Relaxed point defects in YPt2Al (P63/mmc)

Each is one defect in a periodic cell, named by the atoms that it adds and removes. Nearby atoms may have rearranged, and its site needn't be the most stable one. Unless it was free, the lattice is the bulk crystal's, which may come from another functional.

One Y vacancy (Al14Pt28Y13), relaxed in r2SCAN:
55
Lattice="4.3123 0 -9.2559 2.1562 11.2038 0 8.6247 -7.4692 0" pbc="T T T"
Al 12.939 -0.052 -9.254
Al 10.784 -3.738 -9.188
Al 4.311 0.001 -9.189
Al 8.584 0.016 -9.242
Al 6.452 3.736 -9.169
Al 10.831 3.764 -9.247
Pt 8.623 -2.48 -8.504
Pt 10.787 1.243 -8.549
Pt 8.633 4.987 -8.506
Pt 6.463 8.705 -8.502
Pt 12.929 -2.495 -8.433
Pt 6.46 1.25 -8.431
Pt 12.945 4.979 -8.436
Y 6.469 -1.259 -6.941
Y 10.756 -1.208 -6.941
Y 8.667 2.497 -6.938
Y 12.92 2.451 -6.941
Y 6.486 6.234 -6.94
Y 10.765 6.233 -6.944
Pt 10.796 -6.229 -5.451
Pt 8.622 -2.473 -5.38
Pt 6.468 1.25 -5.444
Pt 4.311 4.977 -5.448
Pt 8.632 4.975 -5.375
Pt 6.462 8.706 -5.38
Pt 10.782 1.244 -5.33
Al 10.795 -3.731 -4.712
Al 4.316 0.002 -4.693
Al 6.461 3.731 -4.696
Al 6.462 -3.73 -4.623
Al 8.583 0.029 -4.623
Al 10.828 3.748 -4.636
Al 4.312 7.418 -4.628
Pt 4.306 2.487 -4.034
Pt 8.64 -4.973 -3.928
Pt 6.464 -1.241 -3.856
Pt 6.474 6.204 -3.856
Pt 4.332 9.961 -3.85
Pt 10.759 -1.259 -3.849
Pt 8.62 2.515 -3.847
Y 4.313 -2.49 -2.312
Y 8.622 -2.541 -2.284
Y 10.781 1.243 -2.308
Y 2.163 1.291 -2.313
Y 6.426 1.273 -2.345
Y 4.307 4.928 -2.341
Y 8.672 4.999 -2.283
Pt 2.144 -1.229 -0.765
Pt 6.459 -1.25 -0.776
Pt 8.634 2.478 -0.772
Pt 2.162 6.205 -0.769
Pt 6.474 6.228 -0.774
Pt 4.308 2.505 -0.702
Pt 8.629 -4.986 -0.593
Al 4.314 7.473 -0.016
